Relaxed surfaces of Y3ZnN (Pm-3m)

Miller indices refer to the conventional cell with roughly a = 4.7 Å. A slab's termination, or an adsorbate's site, needn't be the most stable one. Unless it was free, the lattice is the bulk crystal's, which may come from another functional.

A (110) slab (5 N, 15 Y and 5 Zn atoms), relaxed in PBEsol with the first 13 atoms held:
25
Lattice="4.7125 0 0 0 6.6645 0 0 0 31.9611" pbc="T T F"
Zn 0 0 12.648
Y 0 3.332 12.648
N 2.356 3.332 12.648
Y 2.356 1.666 14.314
Y 2.356 4.998 14.314
Y 0 0 15.981
N 2.356 0 15.981
Zn 0 3.332 15.981
Y 2.356 1.666 17.647
Y 2.356 4.998 17.647
Zn 0 0 19.313
Y 0 3.332 19.313
N 2.356 3.332 19.313
Y 2.356 2.14 8.133
N 2.356 0.205 9.235
Y 0 6.554 9.164
Zn 0 3.084 9.632
Y 2.356 4.799 10.78
Y 2.356 1.403 11.206
Y 2.356 1.403 20.755
Y 2.356 4.799 21.182
Zn 0 3.084 22.329
N 2.356 0.205 22.726
Y 0 6.554 22.797
Y 2.356 2.14 23.828

A (100) slab (3 N, 9 Y and 3 Zn atoms), relaxed in PBEsol with the first 5 atoms held:
15
Lattice="4.7125 0 0 0 4.7125 0 0 0 27.0812" pbc="T T F"
Zn 0 0 12.362
Y 2.356 2.356 12.362
Y 2.356 0 14.719
Y 0 2.356 14.719
N 2.356 2.356 14.719
Y 2.356 2.356 7.757
Zn 0 0 8.176
N 2.356 2.356 9.979
Y 2.356 0 10.07
Y 0 2.356 10.07
Zn 0 0 17.081
Y 2.356 2.356 17.086
N 2.356 2.356 19.375
Y 2.356 0 19.486
Y 0 2.356 19.486

A (221) slab (14 N, 42 Y and 14 Zn atoms), relaxed in PBEsol with the first 24 atoms held:
70
Lattice="10.5374 0 0 -4.215 12.6449 0 0 0 26.2958" pbc="T T F"
Y 7.376 2.459 11.577
Zn 6.322 5.62 11.577
Y 5.269 8.781 11.577
Zn 4.215 11.942 11.577
Y 5.269 0 12.362
N -1.054 3.161 12.362
Y 4.215 3.161 12.362
Y 3.161 6.322 12.362
N -3.161 9.484 12.362
Y 2.107 9.484 12.362
Zn 2.107 0.702 13.148
Y 1.054 3.864 13.148
Zn 0 7.025 13.148
Y -1.054 10.186 13.148
Y 9.484 1.405 13.933
N 3.161 4.566 13.933
Y 8.43 4.566 13.933
Y 7.376 7.727 13.933
N 1.054 10.889 13.933
Y 6.322 10.889 13.933
Zn 6.322 2.107 14.719
Y 5.269 5.269 14.719
Zn 4.215 8.43 14.719
Y 3.161 11.591 14.719
N 3.494 11.781 8.094
Y 0.238 4.621 8.22
Y -1.862 10.923 8.186
Y 5.45 12.502 8.153
Y 7.629 6.08 8.353
Zn 8.31 2.992 8.823
Zn 6.281 9.077 8.811
Y 6.317 0.386 9.076
N -0.89 6.354 9.134
Y 3.289 9.92 9.069
N -2.915 12.601 9.111
Y 5.266 3.538 9.21
Y 4.148 6.706 9.197
Y 3.076 1.129 9.913
Y 0.99 7.469 9.908
Zn 2.286 4.295 10.244
Zn 0.16 10.617 10.26
Y -0.007 1.946 10.665
Y -2.081 8.263 10.662
N 5.229 1.839 10.763
N 3.154 8.05 10.762
Y -3.34 11.414 10.984
Y -1.171 5.115 11.052
Y 2.084 6.205 15.246
Y 0.037 12.538 15.307
N 7.357 6.062 15.532
N 5.291 12.276 15.532
Y 3.043 2.967 15.646
Y 0.933 9.27 15.627
Zn -0.149 3.5 16.037
Zn -2.319 9.778 16.054
Y 1.069 0.455 16.375
Y -1.048 6.797 16.377
Y 6.298 7.408 17.075
Y 5.303 10.609 17.1
N 3.19 0.582 17.185
Y 8.293 1.05 17.221
Y 7.359 4.251 17.23
N 1.122 7.053 17.151
Zn 4.204 5.151 17.475
Zn 2.162 11.246 17.484
Y 2.897 8.036 17.948
Y 5.014 1.785 18.13
Y 1.267 4.992 18.089
Y -0.87 11.247 18.095
N 7.005 2.409 18.197

A (211) slab (6 N, 18 Y and 6 Zn atoms), relaxed in PBEsol with the first 12 atoms held:
30
Lattice="6.6645 0 0 0 8.1623 0 0 0 26.8432" pbc="T T F"
Y 1.666 2.721 11.498
Y 4.998 2.721 11.498
N 0 1.36 12.46
Zn 0 5.442 12.46
Y 3.332 5.442 12.46
Y 1.666 0 13.422
Y 4.998 0 13.422
Y 0 2.721 14.384
Zn 3.332 2.721 14.384
N 3.332 6.802 14.384
Y 1.666 5.442 15.345
Y 4.998 5.442 15.345
Y 6.663 0.255 7.452
Y 3.332 2.302 8.742
N 0 6.798 8.736
Zn 0 2.728 9
Y 1.662 5.406 9.367
Y 5.001 5.406 9.367
N 3.332 3.992 10.335
Y 0 8.057 10.648
Zn 3.332 8.086 10.785
Zn 0 0.076 16.058
Y 3.332 0.105 16.195
N 0 4.17 16.508
Y 1.669 2.756 17.476
Y 4.995 2.756 17.476
Zn 3.332 5.434 17.843
N 3.332 1.364 18.108
Y 0 5.86 18.101
Y 3.331 7.907 19.392

A (210) slab (6 N, 18 Y and 6 Zn atoms), relaxed in PBEsol with the first 10 atoms held:
30
Lattice="4.7125 0 0 0 10.5374 0 0 0 26.8912" pbc="T T F"
Y 2.356 3.161 11.865
Zn 0 8.43 11.865
Y 0 1.054 12.919
N 2.356 1.054 12.919
Y 2.356 6.322 12.919
Zn 0 4.215 13.972
Y 2.356 9.484 13.972
Y 2.356 2.107 15.026
Y 0 7.376 15.026
N 2.356 7.376 15.026
Y 2.356 1.092 7.843
Zn 0 6.345 8.247
Y 0 9.425 8.61
Y 2.356 4.378 8.732
N 2.356 9.679 8.709
Zn 0 2.094 9.792
Y 2.356 7.434 9.777
N 2.356 5.24 10.804
Y 0 5.275 10.878
Y 2.356 10.505 10.868
Y 2.356 5.188 15.867
Zn 0 0.05 16.117
Y 0 3.188 17.103
Y 2.356 8.217 17.242
N 2.356 3.22 17.258
Zn 0 6.185 17.811
Y 2.356 0.983 18.21
Y 2.356 4.648 19.012
N 2.356 9.495 19.087
Y 0 9.251 19.284

A (310) slab (7 N, 21 Y and 7 Zn atoms), relaxed in PBEsol with the first 15 atoms held:
35
Lattice="4.7125 0 0 0 14.9022 0 0 0 26.4766" pbc="T T F"
Zn 0 1.49 11.376
Y 0 8.941 11.376
N 2.356 8.941 11.376
Y 2.356 6.706 12.121
Y 2.356 14.157 12.121
Y 0 4.471 12.866
N 2.356 4.471 12.866
Zn 0 11.922 12.866
Y 2.356 2.235 13.611
Y 2.356 9.686 13.611
Y 0 0 14.356
N 2.356 0 14.356
Zn 0 7.451 14.356
Y 2.356 5.216 15.101
Y 2.356 12.667 15.101
Y 2.356 12.37 7.811
Zn 0 10.593 8.916
Y 2.356 0.668 9.127
Y 2.356 8.279 9.217
N 2.356 13.453 9.811
Y 0 13.397 9.971
Zn 0 6.15 10.346
Y 2.356 3.865 10.647
Y 2.356 11.226 10.782
Zn 0 3.05 15.821
N 2.356 10.367 15.769
Y 0 10.532 15.978
Y 2.356 0.789 16.617
Y 2.356 8.246 16.662
Zn 0 13.683 16.93
Y 0 5.987 17.247
N 2.356 6.004 17.247
Y 2.356 3.843 18.235
N 2.356 1.704 18.668
Y 0 1.465 18.803
